Relaxed structures from a DFT study of gaseous TiCp(NMe2); name: (cyclopentadienyl)(dimethylamido)titanium

They can include metastable forms and fragments. An ion may have rearranged or come apart. Learned potentials proposed many of the starting structures.

The neutral form of TiCp(NMe2) (7 C, 11 H, 1 N and 1 Ti atoms, triplet), relaxed in ωB97X-D3(BJ):
20
pbc="F F F"
Ti 0.121 0.044 -0.348
C 2.151 0.385 0.696
C 1.823 1.615 0.058
C 1.858 1.403 -1.345
C 2.202 0.051 -1.578
C 2.381 -0.585 -0.321
H 2.24 0.222 1.77
H 1.608 2.56 0.559
H 1.65 2.152 -2.111
H 2.304 -0.422 -2.556
H 2.673 -1.624 -0.164
C -2.44 -0.245 -0.529
N -1.497 -0.527 0.535
C -2.12 -1.038 1.727
H -1.91 0.188 -1.42
H -3.207 0.507 -0.252
H -2.967 -1.142 -0.913
H -2.652 -1.995 1.546
H -1.356 -1.221 2.499
H -2.863 -0.328 2.148

The cation of TiCp(NMe2) (7 C, 11 H, 1 N and 1 Ti atoms, charge +1, doublet), relaxed in ωB97X-D3(BJ):
20
pbc="F F F"
Ti 0.245 -0.112 -0.384
C -0.733 -1.103 -2.306
C -1.628 -1.212 -1.211
C -1.975 0.109 -0.788
C -1.278 1.029 -1.617
C -0.498 0.275 -2.547
H -0.283 -1.935 -2.85
H -2.01 -2.142 -0.787
H -2.665 0.365 0.017
H -1.336 2.117 -1.561
H 0.147 0.688 -3.326
C 0.506 -0.683 1.989
N 1.118 0.35 1.167
C 2.163 1.145 1.787
H -0.104 -0.275 2.811
H 1.237 -1.407 2.388
H -0.218 -1.289 1.368
H 2.573 1.856 1.056
H 2.982 0.504 2.156
H 1.759 1.719 2.637

The anion of TiCp(NMe2) (7 C, 11 H, 1 N and 1 Ti atoms, charge -1, quartet), relaxed in ωB97X-D3(BJ):
20
pbc="F F F"
Ti -0.041 -0.189 -0.229
C -1.563 -1.636 -1.313
C -0.411 -2.402 -0.973
C 0.696 -1.884 -1.707
C 0.228 -0.797 -2.5
C -1.168 -0.642 -2.255
H -2.573 -1.79 -0.929
H -0.384 -3.249 -0.285
H 1.719 -2.262 -1.677
H 0.83 -0.196 -3.183
H -1.823 0.095 -2.723
C -0.118 2.464 1.361
N 0.335 1.102 1.31
C 1.09 0.772 2.486
H -0.778 2.67 2.241
H 0.723 3.2 1.429
H -0.697 2.72 0.457
H 1.997 1.415 2.615
H 1.44 -0.274 2.446
H 0.497 0.883 3.428
